Relaxed structures: PtGa2 on CdTe(001)

The contact is strained to fit the semiconductor's face, in one or more orientations, and the learned potential PET-MAD chose the terminations. DFT then relaxed each cell, with the semiconductor's middle held.

A periodic cell with two interfaces (Cd28Ga45Pt25Te32), relaxed in r2SCAN:
130
Lattice="9.2781 0 0 0 9.2781 0 -3.6435 2.8508 38.2398" pbc="T T T"
Cd 2.32 2.32 0
Cd 6.959 2.32 0
Cd 2.32 6.959 0
Cd 6.959 6.959 0
Te 2.32 4.639 1.64
Te 6.959 4.639 1.64
Te 2.32 9.278 1.64
Te 6.959 9.278 1.64
Cd 0 4.639 3.28
Cd 4.639 4.639 3.28
Cd 0 9.278 3.28
Cd 4.639 9.278 3.28
Te 0 2.32 4.92
Te 4.639 2.32 4.92
Te 0 6.959 4.92
Te 4.639 6.959 4.92
Cd 2.32 6.827 6.546
Cd 6.958 6.881 6.542
Cd 6.894 2.438 6.621
Cd 2.352 2.572 6.601
Te 2.543 9.286 7.931
Te 6.432 9.211 8.082
Te 2.524 4.737 8.366
Te 7.253 4.681 8.362
Cd -0.145 9.387 8.389
Cd 5.138 5.585 10.097
Te 4.502 2.099 10.67
Te -0.05 1.788 10.781
Te -0.311 7.327 10.755
Cd 2.377 8.603 10.759
Ga 5.607 8.787 10.985
Ga 7.915 4.14 11.097
Cd 2.626 4.649 11.305
Pt 4.151 7.086 12.214
Pt 2.273 1.839 12.292
Pt 7.773 9.243 12.296
Pt 5.789 3.741 12.417
Pt 0.314 5.466 12.563
Ga 3.132 9.047 13.618
Ga 6.75 1.746 13.694
Ga 5.984 8.199 13.752
Ga 0.44 10.19 13.804
Ga 4.014 2.652 13.876
Ga 1.296 3.606 13.896
Ga 7.66 4.555 13.921
Ga 2.297 6.387 13.906
Ga -0.601 7.469 13.856
Ga 4.969 5.485 14.002
Pt -0.643 2.648 15.276
Pt 4.884 9.886 15.253
Pt 6.947 6.505 15.415
Pt 1.237 8.3 15.352
Pt 3.107 4.58 15.584
Ga 3.7 2.362 16.549
Ga 6.727 1.808 16.588
Ga 1.086 3.565 16.869
Ga 7.664 4.551 16.879
Ga 5.161 5.503 16.925
Ga 2.01 6.459 16.96
Ga 5.863 8.175 17.001
Ga 3.136 8.895 16.953
Ga -0.632 7.455 17.123
Ga 0.432 10.111 17.052
Ga 3.313 4.358 18.376
Pt 0.22 5.407 18.549
Ga 5.132 10.448 18.514
Pt 3.973 7.079 18.639
Pt -1.683 9.409 18.649
Pt 2.543 1.466 18.672
Pt 5.949 3.69 18.745
Ga -0.834 2.711 18.8
Ga -0.665 7.393 20.02
Ga 1.476 3.59 20.227
Ga 0.535 9.984 20.168
Ga 2.099 6.302 20.273
Ga 5.845 8.211 20.264
Ga -1.536 4.716 20.374
Ga 5.047 5.505 20.387
Ga 3.15 8.924 20.357
Ga 4.113 2.683 20.538
Ga 6.731 1.695 20.637
Pt -0.461 2.639 21.612
Pt 1.116 8.107 21.785
Pt 3.212 4.587 21.946
Pt 6.9 6.545 21.864
Pt 4.883 9.991 22.011
Ga -1.429 4.512 23.201
Ga 1.272 3.589 23.277
Ga 0.322 10.092 23.312
Ga 6.942 1.758 23.403
Ga 5.069 5.497 23.4
Ga 2.165 6.372 23.376
Ga 2.981 9.047 23.39
Ga 4.164 2.713 23.456
Ga -0.616 7.368 23.485
Ga 5.918 8.249 23.519
Pt 2.205 11.032 24.71
Pt 6.089 3.666 24.788
Pt 0.306 5.428 24.766
Pt 4.02 7.276 24.853
Pt -1.503 9.212 24.937
Te 1.97 3.888 26.29
Te 4.617 5.199 26.459
Te 2.917 9.129 26.533
Te -1.034 7.002 26.55
Te -1.704 2.269 26.672
Cd 5.758 8.941 26.847
Cd 0.982 7.714 28.342
Cd 0.53 2.99 28.6
Cd 6.033 2.794 29.065
Te 5.59 9.474 29.924
Te 5.725 5.341 30.002
Te 1.042 5.367 30.078
Te 0.927 9.927 30.109
Cd -1.325 5.188 31.696
Cd 3.452 5.153 31.658
Cd -1.449 9.787 31.689
Cd 3.344 9.811 31.672
Te -1.324 2.851 33.319
Te 3.315 2.851 33.319
Te -1.324 7.49 33.319
Te 3.315 7.49 33.319
Cd 0.996 2.851 34.96
Cd 5.635 2.851 34.96
Cd 0.996 7.49 34.96
Cd 5.635 7.49 34.96
Te 0.996 5.17 36.6
Te 5.635 5.17 36.6
Te 0.996 9.809 36.6
Te 5.635 9.809 36.6
